Relaxed point defects in Ba2TiO4 (P21/c)

Each is one defect in a periodic cell, named by the atoms that it adds and removes. Nearby atoms may have rearranged, and its site needn't be the most stable one. Unless it was free, the lattice is the bulk crystal's, which may come from another functional.

One interstitial S atom (Ba16O32STi8, charge -2), loosely relaxed in r2SCAN:
57
Lattice="6.1478 -7.6821 0.0352 6.1478 7.6821 0.0352 0.6161 0 10.5391" pbc="T T T"
O 7.264 3.744 0.703
O 7.115 -3.994 0.846
Ba 1.301 1.131 0.943
Ba 7.507 1.108 0.86
O 10.342 1.335 0.888
Ti 7.776 -2.316 1.026
S 4.238 1.169 1.01
Ti 7.741 5.471 0.987
O 6.202 6.324 1.484
O 6.265 -1.48 1.636
Ba 4.828 -3.889 2.163
O 2.907 -2.047 2.21
O 9.045 -1.982 2.3
Ba 4.85 3.866 2.261
Ba 10.641 -0.054 3.162
O 6.478 -5.827 3.485
Ba 4.883 -0.125 3.497
O 6.44 2.185 3.615
O 9.449 2.394 3.822
O 3.226 2.657 4.041
Ti 1.801 1.645 4.528
Ti 7.923 1.687 4.515
O 7.898 -0.108 4.573
O 5.334 5.292 4.57
Ba 8.09 -2.692 4.717
O 5.392 -2.571 4.659
O 2.355 -0.068 4.725
Ba 8.027 5.085 4.684
O 10.593 0.134 5.826
Ba 4.898 -5.117 6.075
Ba 5.056 2.715 6.144
O 7.525 -5.338 6.198
Ti 11.155 -1.536 6.184
O 7.827 2.437 6.177
Ti 5.139 -1.787 6.304
O 5.07 0.004 6.253
O 3.544 -2.455 6.839
O 9.729 -2.376 6.976
O 6.538 6.119 7.09
O 6.531 -2.237 7.363
Ba 2.337 0.018 7.52
Ba 8.138 -0.011 7.476
O 3.846 1.902 8.422
O 5.898 3.809 8.378
Ba 8.129 -3.917 8.644
O 9.962 1.513 8.629
Ba 8.388 3.739 8.56
O 6.774 -6.304 9.209
O 6.717 1.342 9.272
Ti 5.167 2.546 9.479
Ba 11.356 -1.586 9.577
Ti 5.139 -5.675 9.73
O 5.088 -3.878 9.834
Ba 5.393 -1.236 9.848
O 2.678 -1.44 9.896
O 8.597 -1.406 9.963
O 4.293 3.935 10.444

One interstitial S atom (Ba16O32STi8), loosely relaxed in r2SCAN:
57
Lattice="6.1478 -7.6821 0.0352 6.1478 7.6821 0.0352 0.6161 0 10.5391" pbc="T T T"
Ba 1.504 0.936 0.451
O 7.369 -4.021 0.634
O 4.282 1.222 0.743
O 7.551 3.701 0.728
Ba 7.737 1.156 0.844
Ti 7.838 -2.151 0.902
O 10.516 1.452 0.892
Ti 7.903 5.455 0.866
O 6.382 6.306 1.43
O 9.351 -1.472 1.612
O 6.369 -1.351 1.554
O 3.137 -1.89 1.962
Ba 5.078 3.913 2.136
S 8.286 -4.398 2.174
Ba 4.962 -3.869 2.186
Ba 4.597 0.046 3.172
Ba 10.848 0.001 3.264
O 6.459 1.993 3.337
O 9.344 2.619 3.844
O 6.097 -5.612 3.886
O 3.288 2.712 3.969
Ti 7.814 -5.882 4.435
O 2.003 0.035 4.413
Ti 7.889 1.719 4.434
O 5.302 -2.348 4.465
Ba 8.096 5.081 4.497
O 5.388 5.303 4.517
O 8.299 -0.035 4.563
Ba 8.017 -2.555 4.673
O 4.686 0.073 6.019
Ba 4.896 -5.069 6.137
Ti 5.012 -1.693 6.131
O 7.557 2.426 6.091
Ba 4.864 2.637 6.143
O 7.664 -5.307 6.157
Ti 11.211 -1.705 6.229
O 10.858 0.051 6.188
O 3.496 -2.535 6.704
O 9.705 -2.545 6.836
O 6.503 -2.064 7.123
Ba 2.139 -0.038 7.28
O 6.493 5.62 7.258
Ba 8.285 0.01 7.393
Ba 8.007 -3.899 8.442
Ba 8.036 3.799 8.483
O 3.665 1.748 8.678
O 9.77 1.695 8.834
O 6.593 -6.411 8.995
O 6.651 1.359 9.043
Ti 5.138 -5.558 9.71
O 5.437 -3.787 9.734
O 2.713 -1.468 9.732
O 8.525 -1.511 9.743
Ti 5.133 2.114 9.714
Ba 5.419 -1.218 9.755
Ba 11.339 -1.232 9.771
O 5.383 3.895 9.9

One interstitial S atom (Ba16O32STi8, charge +2), loosely relaxed in r2SCAN:
57
Lattice="6.1478 -7.6821 0.0352 6.1478 7.6821 0.0352 0.6161 0 10.5391" pbc="T T T"
Ba 1.525 0.879 0.435
O 7.29 -4.021 0.792
Ba 7.635 1.191 0.807
O 4.28 1.314 0.797
O 7.584 3.717 0.833
Ti 7.707 -2.078 0.902
O 10.378 1.419 0.894
Ti 7.804 5.489 0.909
O 6.239 6.293 1.399
O 6.232 -1.293 1.498
O 9.229 -1.661 1.747
O 2.987 -1.749 2.024
Ba 4.654 -3.778 2.109
S 8.05 -4.437 2.18
Ba 5.036 3.843 2.163
O 6.917 -5.383 2.932
Ba 4.654 0.031 3.215
Ba 10.815 -0.03 3.207
O 6.561 2.041 3.345
O 9.562 2.429 3.909
O 3.36 2.464 4.109
Ti 7.974 1.678 4.432
O 5.282 -2.433 4.48
Ti 1.792 1.697 4.503
O 5.308 5.251 4.494
O 1.904 -0.056 4.58
O 8.242 -0.088 4.573
Ba 8.029 5.014 4.583
Ba 8.013 -2.579 4.727
O 4.675 0.059 6.03
O 7.388 -5.239 6.069
Ti 4.998 -1.712 6.133
O 10.907 0.06 6.06
O 7.693 2.416 6.088
Ti 11.18 -1.713 6.192
Ba 4.72 -5.059 6.284
Ba 5.028 2.603 6.261
O 3.49 -2.52 6.77
O 9.676 -2.513 6.866
O 6.478 -2.065 7.149
O 6.474 5.567 7.194
Ba 2.093 -0.086 7.347
Ba 8.275 -0.001 7.404
Ba 7.971 -3.912 8.424
Ba 8.002 3.815 8.533
O 3.617 1.753 8.714
O 9.788 1.76 8.769
O 6.583 -6.417 9.05
O 6.602 1.372 9.005
Ba 5.318 -1.215 9.645
Ti 5.121 -5.563 9.739
Ti 5.107 2.124 9.727
O 5.478 -3.791 9.837
O 2.636 -1.482 9.752
O 8.512 -1.493 9.761
Ba 11.295 -1.261 9.76
O 5.384 3.896 9.919

One interstitial S atom (Ba16O32STi8, charge +4), loosely relaxed in r2SCAN:
57
Lattice="6.1478 -7.6821 0.0352 6.1478 7.6821 0.0352 0.6161 0 10.5391" pbc="T T T"
O 8.539 3.545 0.095
O 10.428 1.423 0.708
Ti 8.005 5.319 0.784
O 7.764 -3.929 0.926
Ti 7.88 -2.129 0.896
Ba 7.464 1.1 0.862
O 4.245 1.334 0.88
Ba 1.627 1.208 0.963
O 6.377 -1.36 1.606
O 3.215 -1.783 1.748
O 6.536 5.663 1.759
O 9.355 -1.65 1.878
Ba 5.093 -3.724 2.238
Ba 4.711 3.758 2.217
Ba 10.744 0.128 3.208
O 6.561 2.038 3.177
Ba 4.678 0.023 3.282
O 6.432 -5.611 3.522
O 9.424 2.647 3.845
O 3.287 2.505 3.93
Ba 7.858 5.135 4.295
Ba 8.068 -2.532 4.352
Ti 7.908 1.784 4.389
O 5.389 -2.32 4.548
Ti 1.762 1.699 4.503
O 2.087 -0.068 4.586
O 8.388 0.035 4.599
O 5.167 5.523 4.617
Ba 5 -4.687 5.83
O 7.373 2.472 5.997
O 7.651 -5.298 6.194
Ti 4.897 -1.666 6.201
O 4.859 0.125 6.206
Ba 4.705 2.668 6.19
Ti 10.961 -1.607 6.31
O 3.294 -2.429 6.624
O 10.758 0.414 6.6
O 9.438 -2.416 6.726
Ba 7.729 -0.073 7.267
O 6.174 -2.217 7.359
Ba 2.16 -0.025 7.401
O 6.159 5.748 7.394
S 10.805 0.675 8.128
Ba 7.776 3.849 8.215
O 9.767 1.815 8.336
O 5.928 -6.265 8.448
Ba 8.003 -3.814 8.521
O 3.569 1.821 8.807
O 6.567 1.264 9.129
O 8.655 -1.399 9.779
Ti 5.094 2.109 9.78
O 2.316 -1.279 9.858
Ba 5.305 -1.184 9.892
O 5.769 -3.77 10.027
Ti 10.711 2.667 10.029
O 5.641 3.815 9.995
Ba 11.578 -1.368 10.191

One interstitial S atom (Ba16O32STi8, charge -1, atomic moments summing to 0.8 μB), loosely relaxed in r2SCAN:
57
Lattice="6.1478 -7.6821 0.0352 6.1478 7.6821 0.0352 0.6161 0 10.5391" pbc="T T T"
O 7.018 -3.876 0.328
Ba 1.448 1.089 0.47
O 7.55 3.741 0.74
Ti 7.783 -2.213 0.847
Ba 7.732 1.13 0.838
O 4.273 1.311 0.796
O 10.541 1.502 0.896
Ti 7.888 5.503 0.877
O 6.37 -1.291 1.512
O 6.377 6.345 1.464
O 9.355 -1.558 1.562
O 3.156 -1.862 1.943
Ba 4.986 -3.863 2.207
Ba 5.03 3.879 2.153
S 8.216 -4.315 2.357
Ba 10.843 -0.018 3.234
Ba 4.629 0.058 3.208
O 6.549 1.997 3.289
O 6.131 -5.694 3.867
O 9.392 2.625 3.89
O 3.547 2.416 4.153
Ti 7.925 1.72 4.439
Ti 1.749 1.78 4.375
O 5.348 -2.341 4.479
O 2.007 -0.006 4.459
Ba 8.085 5.074 4.48
O 5.371 5.302 4.51
O 8.325 -0.036 4.556
Ba 8.06 -2.544 4.725
O 7.676 -5.28 6.114
Ba 4.956 -5.089 6.102
Ti 5.014 -1.704 6.145
O 4.714 0.062 6.088
O 7.584 2.406 6.106
Ti 11.248 -1.708 6.231
O 10.885 0.045 6.208
Ba 4.918 2.623 6.263
O 3.483 -2.543 6.669
O 9.747 -2.533 6.864
O 6.506 -2.061 7.132
O 6.548 5.589 7.221
Ba 2.138 -0.023 7.285
Ba 8.277 -0.005 7.408
Ba 7.978 -3.879 8.373
Ba 8.132 3.797 8.511
O 3.644 1.761 8.717
O 6.56 -6.363 8.942
O 9.728 1.545 8.906
O 6.625 1.322 9.051
O 5.096 -3.777 9.482
Ti 5.09 -5.55 9.681
O 8.547 -1.488 9.708
O 2.675 -1.41 9.74
Ti 5.134 2.122 9.729
Ba 5.403 -1.245 9.798
Ba 11.312 -1.231 9.783
O 5.433 3.896 9.865

One interstitial S atom (Ba16O32STi8, charge +1, atomic moments summing to 0.8 μB), loosely relaxed in r2SCAN:
57
Lattice="6.1478 -7.6821 0.0352 6.1478 7.6821 0.0352 0.6161 0 10.5391" pbc="T T T"
Ba 1.508 0.884 0.418
O 7.515 -4.028 0.653
Ba 7.717 1.181 0.834
O 4.244 1.334 0.802
O 7.563 3.705 0.77
Ti 7.814 -2.1 0.887
O 10.453 1.44 0.87
Ti 7.881 5.464 0.881
O 6.343 6.303 1.407
O 6.329 -1.342 1.532
O 9.335 -1.542 1.658
O 3.092 -1.833 1.985
Ba 4.826 -3.834 2.145
Ba 5.091 3.915 2.126
S 8.202 -4.442 2.163
Ba 4.611 0.039 3.189
Ba 10.844 0.021 3.23
O 6.455 2.036 3.365
O 6.278 -5.52 3.715
O 9.391 2.571 3.862
O 3.205 2.658 3.922
Ti 7.894 1.709 4.434
O 5.302 -2.373 4.471
O 1.997 -0.045 4.528
O 8.262 -0.049 4.53
Ti 1.701 1.714 4.505
Ba 8.066 5.046 4.54
O 5.348 5.285 4.483
Ba 8.011 -2.551 4.701
O 4.693 0.079 6.023
Ba 4.856 -5.048 6.122
Ti 5.017 -1.691 6.132
O 10.878 0.068 6.093
O 7.576 2.414 6.095
Ba 4.9 2.639 6.148
O 7.627 -5.331 6.21
Ti 11.197 -1.699 6.188
O 3.517 -2.539 6.736
O 9.695 -2.524 6.83
O 6.503 -2.057 7.136
O 6.485 5.599 7.201
Ba 2.145 -0.08 7.334
Ba 8.305 0.024 7.377
Ba 8.026 -3.897 8.425
Ba 8.02 3.803 8.484
O 3.679 1.736 8.693
O 9.808 1.78 8.762
O 6.603 -6.419 9.017
O 6.661 1.332 9.092
Ti 5.156 -5.543 9.705
O 2.71 -1.485 9.738
O 8.557 -1.47 9.747
Ba 5.399 -1.223 9.708
Ti 5.141 2.122 9.725
O 5.548 -3.783 9.831
Ba 11.352 -1.221 9.751
O 5.41 3.903 9.874

One interstitial S atom (Ba16O32STi8, charge +3, atomic moments summing to 0.8 μB), loosely relaxed in r2SCAN:
57
Lattice="6.1478 -7.6821 0.0352 6.1478 7.6821 0.0352 0.6161 0 10.5391" pbc="T T T"
Ba 1.357 0.831 0.358
Ti 7.708 -2.038 0.847
Ba 7.71 1.206 0.832
O 7.604 3.717 0.836
O 7.434 -4.033 0.855
O 10.495 1.387 0.872
O 3.966 1.509 0.933
Ti 7.812 5.489 0.914
O 6.204 -1.286 1.404
O 6.237 6.28 1.405
O 9.148 -1.729 1.855
O 3.005 -1.759 2.013
Ba 4.642 -3.779 2.117
S 8.172 -4.482 2.167
Ba 5.106 3.873 2.181
O 7.044 -5.336 2.877
Ba 4.669 0.027 3.197
Ba 10.788 -0.05 3.229
O 6.575 2.039 3.341
O 9.564 2.414 3.914
O 3.376 2.468 4.059
Ti 7.97 1.675 4.448
O 5.297 -2.446 4.464
Ti 1.836 1.672 4.505
O 5.313 5.261 4.497
O 1.929 -0.074 4.561
O 8.233 -0.089 4.586
Ba 8.039 5.002 4.601
Ba 8.022 -2.571 4.741
O 7.416 -5.244 6.041
O 4.674 0.059 6.015
Ti 5.003 -1.714 6.114
O 10.893 0.065 6.062
O 7.675 2.412 6.109
Ti 11.175 -1.706 6.194
Ba 4.734 -5.063 6.308
Ba 5.014 2.607 6.253
O 3.507 -2.521 6.785
O 9.667 -2.508 6.855
O 6.482 -2.059 7.136
O 6.466 5.576 7.2
Ba 2.106 -0.107 7.319
Ba 8.248 0.013 7.428
Ba 7.977 -3.899 8.388
Ba 7.952 3.809 8.544
O 3.592 1.738 8.714
O 9.751 1.807 8.812
O 6.535 -6.39 8.931
O 6.539 1.285 9.223
Ba 5.263 -1.247 9.579
Ti 5.127 -5.546 9.72
O 2.594 -1.487 9.743
O 8.616 -1.46 9.736
Ba 11.325 -1.272 9.695
Ti 5.02 2.128 9.793
O 5.568 -3.794 9.876
O 5.36 3.889 9.873

One interstitial N atom (Ba16NO32Ti8, charge -3), loosely relaxed in r2SCAN:
57
Lattice="6.1478 -7.6821 0.0352 6.1478 7.6821 0.0352 0.6161 0 10.5391" pbc="T T T"
O 4.297 1.452 0.728
Ba 7.669 1.025 0.8
Ti 7.85 -2.346 0.925
O 10.389 1.459 0.86
O 7.768 3.82 0.868
Ti 7.834 5.625 0.908
Ba 1.62 1.737 1.035
O 6.207 -1.197 1.346
O 6.215 6.311 1.396
N 9.18 -1.586 1.868
Ba 4.87 3.918 2.01
Ba 4.673 -3.763 2.131
O 7.155 -3.684 2.077
O 2.972 -1.642 2.097
Ba 4.715 0.027 3.129
Ba 10.787 0 3.197
O 6.447 2.127 3.418
O 6.346 -5.762 3.655
O 3.21 2.385 3.711
O 9.418 2.494 3.934
Ba 7.986 -2.648 4.271
O 5.28 -2.409 4.462
Ti 1.738 1.613 4.504
Ti 7.866 1.707 4.477
O 5.341 5.253 4.479
O 8.086 -0.064 4.625
Ba 8.036 5.04 4.568
O 2.02 -0.143 4.735
Ba 4.952 -5.041 6.032
O 4.772 0.101 5.971
Ba 4.875 2.675 5.999
Ti 5.052 -1.667 6.111
O 10.861 0.088 6.057
O 7.577 2.46 6.121
O 7.678 -5.282 6.166
Ti 11.253 -1.668 6.172
O 3.559 -2.517 6.73
O 9.795 -2.506 6.844
O 6.496 -2.027 7.145
O 6.592 5.655 7.115
Ba 8.315 -0.01 7.403
Ba 2.239 -0.012 7.501
Ba 8.089 -3.801 8.407
O 3.904 1.934 8.37
Ba 8.182 3.831 8.535
O 10.02 1.822 8.598
O 6.672 1.382 9.089
O 6.804 -6.352 9.21
Ti 5.167 2.311 9.643
Ti 5.261 -5.548 9.724
O 8.49 -1.33 9.695
Ba 5.497 -1.116 9.743
O 5.91 3.966 9.73
O 2.769 -1.444 9.75
Ba 11.182 -1.316 9.846
O 5.656 -3.789 9.894
O 9.438 -3.848 10.58

One interstitial N atom (Ba16NO32Ti8, charge -1), loosely relaxed in r2SCAN:
57
Lattice="6.1478 -7.6821 0.0352 6.1478 7.6821 0.0352 0.6161 0 10.5391" pbc="T T T"
O 7.551 -3.899 0.605
O 7.46 3.805 0.737
Ba 1.433 1.239 0.756
Ba 7.662 1.215 0.776
O 10.377 1.425 0.795
O 4.086 1.471 0.759
Ti 7.827 -2.128 0.853
Ti 7.774 5.568 0.925
N 6.153 -1.183 1.16
O 6.263 6.375 1.526
O 9.373 -1.732 1.797
Ba 4.91 -3.768 2.047
O 3.016 -1.818 2.026
Ba 4.89 3.867 2.089
O 6.622 -1.758 2.458
Ba 4.632 0.028 3.143
Ba 10.788 0.034 3.228
O 6.494 -5.632 3.26
O 6.484 2.014 3.306
O 9.42 2.53 3.819
O 3.269 2.56 3.825
Ti 1.728 1.742 4.372
Ti 7.9 1.722 4.417
Ba 7.967 -2.589 4.487
Ba 8.097 5.074 4.537
O 5.398 5.254 4.506
O 5.133 -2.561 4.633
O 2.025 -0.024 4.561
O 8.254 -0.027 4.631
O 4.759 0.124 5.93
O 7.5 -5.187 6.034
O 10.945 0.11 6.026
O 7.583 2.511 6.048
Ba 4.87 2.687 6.04
Ba 4.821 -5.001 6.075
Ti 11.191 -1.668 6.173
Ti 4.976 -1.647 6.187
O 9.648 -2.468 6.732
O 3.449 -2.356 6.891
O 6.44 -1.976 7.225
Ba 2.061 0.055 7.336
O 6.434 5.669 7.26
Ba 8.282 0.02 7.384
Ba 8.013 -3.788 8.44
O 3.704 1.864 8.503
Ba 7.987 3.874 8.503
O 9.809 1.838 8.617
O 6.634 -6.288 9.049
O 6.619 1.355 9.093
Ba 5.199 -1.158 9.643
Ti 5.1 -5.503 9.65
O 8.786 -1.378 9.715
Ti 5.085 2.18 9.658
O 5.353 -3.734 9.767
O 2.521 -1.327 9.795
Ba 11.413 -1.17 9.84
O 5.434 3.937 9.801

One interstitial N atom (Ba16NO32Ti8, charge +1), relaxed in r2SCAN:
57
Lattice="6.1478 -7.6821 0.0352 6.1478 7.6821 0.0352 0.6161 0 10.5391" pbc="T T T"
O 7.928 3.584 0.24
O 7.58 -3.947 0.81
Ba 1.444 1.169 0.844
O 10.296 1.34 0.777
O 4.134 1.371 0.819
N 6.623 3.639 0.766
Ti 7.676 5.479 0.846
Ti 7.739 -2.164 0.915
Ba 7.644 1.064 0.998
O 6.159 -1.39 1.433
O 6.231 6.424 1.476
O 2.896 -1.957 1.958
O 9.099 -1.736 2.046
Ba 4.854 -3.873 2.092
Ba 4.592 3.861 2.359
Ba 4.546 -0.034 3.197
Ba 10.754 -0.005 3.262
O 6.379 -5.627 3.431
O 6.351 1.994 3.395
O 9.302 2.463 3.777
O 3.19 2.415 3.899
Ti 7.8 1.653 4.441
O 5.289 -2.409 4.474
Ti 1.648 1.639 4.464
Ba 7.984 5.009 4.458
Ba 7.944 -2.647 4.593
O 1.928 -0.13 4.574
O 8.111 -0.108 4.602
O 5.315 5.193 4.564
Ba 4.838 -5.065 6.001
O 10.855 0.049 6.017
O 4.664 0.085 6.033
Ti 4.999 -1.677 6.128
O 7.521 2.399 6.087
Ba 4.828 2.635 6.094
O 7.523 -5.308 6.154
Ti 11.144 -1.707 6.231
O 3.455 -2.471 6.673
O 9.599 -2.499 6.798
O 6.417 -2.057 7.207
Ba 2.1 -0.017 7.385
Ba 8.291 -0.047 7.411
O 6.379 5.658 7.354
Ba 8.134 3.806 8.223
Ba 7.96 -3.855 8.497
O 9.953 1.8 8.474
O 3.963 2.161 8.667
O 6.689 -6.365 9.166
O 6.681 1.165 9.244
Ti 5.115 -5.556 9.658
Ba 5.237 -1.243 9.74
O 8.752 -1.457 9.815
O 2.528 -1.325 9.802
Ba 11.442 -1.162 9.841
Ti 5.324 2.167 9.844
O 5.448 -3.795 9.852
O 6.18 3.918 10.182

One interstitial N atom (Ba16NO32Ti8, charge +3), loosely relaxed in r2SCAN:
57
Lattice="6.1478 -7.6821 0.0352 6.1478 7.6821 0.0352 0.6161 0 10.5391" pbc="T T T"
O 6.699 -1.352 0.697
O 4.311 1.204 0.709
O 7.269 3.822 0.696
Ti 8.561 -2.784 0.798
O 7.326 -4.002 0.911
Ba 1.452 1.134 0.893
O 10.487 1.387 0.887
Ti 7.756 5.544 0.941
Ba 7.843 1.461 1.042
O 6.296 6.354 1.641
O 3.131 -1.833 1.844
Ba 4.933 -3.826 2.124
O 9.141 -2.036 2.269
Ba 5.109 3.849 2.442
Ba 4.533 0.067 3.213
O 6.491 1.87 3.323
Ba 10.835 -0.018 3.361
O 6.392 -5.632 3.459
O 3.23 2.497 3.723
O 9.373 2.471 3.667
O 5.356 -2.349 4.448
Ti 1.736 1.716 4.402
Ti 7.926 1.672 4.425
O 2.043 -0.057 4.513
Ba 8.113 5.068 4.566
Ba 8.094 -2.677 4.674
O 8.299 -0.071 4.651
O 5.403 5.227 4.679
Ba 4.89 -5.045 5.979
O 4.754 0.142 6.035
O 7.737 2.51 6.039
O 7.587 -5.225 6.096
Ti 5.092 -1.619 6.111
O 10.939 0.075 6.193
Ti 11.193 -1.704 6.346
Ba 5.015 2.642 6.347
O 3.58 -2.395 6.771
O 9.658 -2.487 6.954
O 6.499 -1.948 7.228
Ba 2.08 0.046 7.28
Ba 8.268 0.108 7.334
O 6.459 5.6 7.414
Ba 7.845 -3.93 8.387
Ba 8.233 3.855 8.461
O 3.573 1.823 8.783
O 6.387 1.987 8.842
O 9.763 1.678 8.863
O 6.632 -6.302 9.079
Ba 4.901 -1.144 9.482
Ti 5.114 -5.531 9.733
O 5.285 -3.726 9.803
O 8.839 -1.402 9.773
O 2.325 -1.341 9.791
Ba 11.795 -1.096 9.771
Ti 4.94 2.314 9.833
N 7.695 -0.942 10.101
O 4.498 4.137 10.448

One interstitial N atom (Ba16NO32Ti8, charge -2, atomic moments summing to 0.7 μB), loosely relaxed in r2SCAN:
57
Lattice="6.1478 -7.6821 0.0352 6.1478 7.6821 0.0352 0.6161 0 10.5391" pbc="T T T"
O 8.873 -3.708 0.102
Ba 7.659 1.113 0.747
O 4.33 1.482 0.737
Ti 7.744 -2.343 0.899
Ti 1.675 -2.021 0.857
O 10.358 1.447 0.868
O 7.778 3.852 0.913
Ba 1.646 1.745 1.03
O 6.305 -1.121 1.407
O 6.19 6.332 1.365
N 9.19 -1.643 1.903
O 7.051 -3.687 1.991
O 2.981 -1.577 2.049
Ba 4.948 3.906 2.047
Ba 4.575 -3.778 2.137
Ba 4.721 0.042 3.162
Ba 10.828 0.02 3.214
O 6.471 2.127 3.392
O 6.376 -5.763 3.633
O 3.207 2.403 3.7
O 9.436 2.462 3.945
Ba 7.921 -2.721 4.3
O 5.244 -2.414 4.458
O 8.116 -0.109 4.532
Ti 1.753 1.608 4.505
Ti 7.878 1.674 4.454
O 5.373 5.251 4.477
Ba 8.056 5.036 4.577
O 2.048 -0.143 4.741
O 4.797 0.098 6
Ba 4.896 2.667 6.031
Ba 4.947 -5.056 6.058
Ti 5.038 -1.678 6.115
O 10.86 0.078 6.053
O 7.59 2.406 6.108
O 7.678 -5.263 6.155
Ti 11.247 -1.679 6.167
O 3.54 -2.513 6.736
O 9.781 -2.514 6.835
O 6.492 -2.07 7.124
O 6.566 5.653 7.145
Ba 8.303 -0.034 7.371
Ba 2.23 -0.008 7.504
Ba 8.082 -3.812 8.404
O 3.885 1.957 8.422
Ba 8.196 3.839 8.52
O 10.01 1.807 8.629
O 6.683 1.368 9.064
O 6.805 -6.35 9.226
Ti 5.205 2.304 9.641
Ti 5.262 -5.552 9.741
O 2.773 -1.443 9.73
O 8.408 -1.363 9.694
Ba 11.181 -1.355 9.789
Ba 5.486 -1.112 9.755
O 5.944 3.954 9.756
O 5.655 -3.785 9.915

One interstitial N atom (Ba16NO32Ti8, atomic moments summing to 0.7 μB), loosely relaxed in r2SCAN:
57
Lattice="6.1478 -7.6821 0.0352 6.1478 7.6821 0.0352 0.6161 0 10.5391" pbc="T T T"
O 8.464 3.631 0.533
O 7.524 -3.944 0.794
Ba 1.42 1.187 0.795
O 10.354 1.308 0.802
O 4.122 1.374 0.816
Ti 7.743 -2.172 0.91
Ba 7.631 1.056 0.87
Ti 7.777 5.564 0.933
N 7.158 3.672 0.965
O 6.189 -1.377 1.469
O 6.247 6.405 1.487
O 9.129 -1.771 2.021
Ba 4.828 -3.855 2.097
O 2.959 -1.781 2.072
Ba 4.712 3.823 2.149
Ba 4.587 -0.001 3.218
Ba 10.749 -0.003 3.247
O 6.398 -5.637 3.379
O 6.373 2.031 3.416
O 9.336 2.498 3.837
O 3.206 2.487 3.861
Ti 1.668 1.681 4.429
Ba 7.985 -2.648 4.545
O 5.293 -2.454 4.514
Ti 7.82 1.686 4.46
Ba 7.987 5.033 4.541
O 5.297 5.22 4.515
O 1.954 -0.086 4.585
O 8.109 -0.084 4.599
O 4.677 0.049 6.018
O 10.827 0.047 6.038
O 7.513 -5.254 6.108
Ba 4.818 -5.068 6.073
O 7.528 2.428 6.115
Ba 4.814 2.619 6.096
Ti 4.988 -1.716 6.161
Ti 11.137 -1.716 6.195
O 3.464 -2.531 6.765
O 9.605 -2.526 6.777
O 6.419 -2.053 7.24
O 6.413 5.631 7.252
Ba 2.091 -0.017 7.37
Ba 8.263 -0.027 7.404
Ba 7.975 3.793 8.447
Ba 8.006 -3.886 8.496
O 3.713 1.788 8.601
O 9.863 1.815 8.568
O 6.62 -6.377 9.095
O 6.649 1.283 9.166
Ti 5.099 -5.552 9.685
Ba 5.254 -1.246 9.727
Ti 5.113 2.116 9.724
O 5.518 -3.802 9.825
O 2.541 -1.38 9.795
O 8.695 -1.428 9.807
Ba 11.423 -1.216 9.824
O 5.412 3.89 9.86

One interstitial N atom (Ba16NO32Ti8, charge +2, atomic moments summing to 0.8 μB), loosely relaxed in r2SCAN:
57
Lattice="6.1478 -7.6821 0.0352 6.1478 7.6821 0.0352 0.6161 0 10.5391" pbc="T T T"
O 6.748 -1.318 0.734
O 4.311 1.266 0.74
O 7.283 3.824 0.699
Ti 8.455 -2.693 0.823
Ba 1.453 1.142 0.883
O 10.435 1.396 0.884
Ti 7.757 5.549 0.925
O 7.335 -4.026 0.987
Ba 7.753 1.369 0.952
O 6.292 6.371 1.609
O 3.131 -1.814 1.838
Ba 4.935 -3.829 2.112
O 9.167 -2.047 2.299
Ba 5.072 3.848 2.402
Ba 4.567 0.076 3.208
Ba 10.82 -0.017 3.341
O 6.52 1.898 3.316
O 6.411 -5.637 3.483
O 3.266 2.482 3.797
O 9.425 2.481 3.754
O 5.333 -2.32 4.416
Ti 1.75 1.701 4.434
Ti 7.942 1.669 4.431
O 2.061 -0.072 4.535
Ba 8.128 5.053 4.537
Ba 8.065 -2.692 4.646
O 8.289 -0.081 4.646
O 5.451 5.235 4.641
Ba 4.9 -5.057 6.016
O 7.59 -5.248 6.129
Ti 5.07 -1.632 6.097
O 4.756 0.136 6.068
O 7.715 2.48 6.053
O 10.933 0.06 6.176
Ti 11.203 -1.718 6.308
Ba 5.012 2.639 6.346
O 3.556 -2.429 6.726
O 9.664 -2.527 6.862
O 6.493 -2.007 7.162
Ba 2.091 0.032 7.315
Ba 8.274 0.061 7.356
O 6.442 5.59 7.411
Ba 7.864 -3.879 8.438
Ba 8.242 3.863 8.457
O 9.783 1.696 8.798
O 3.549 1.827 8.804
O 6.355 2.071 8.861
O 6.632 -6.303 9.104
Ba 5.004 -1.133 9.571
Ti 5.102 -5.532 9.73
O 8.93 -1.448 9.742
O 5.269 -3.73 9.795
O 2.364 -1.349 9.777
Ba 11.722 -1.117 9.772
Ti 4.901 2.371 9.851
N 7.718 -0.907 10.026
O 4.424 4.162 10.454
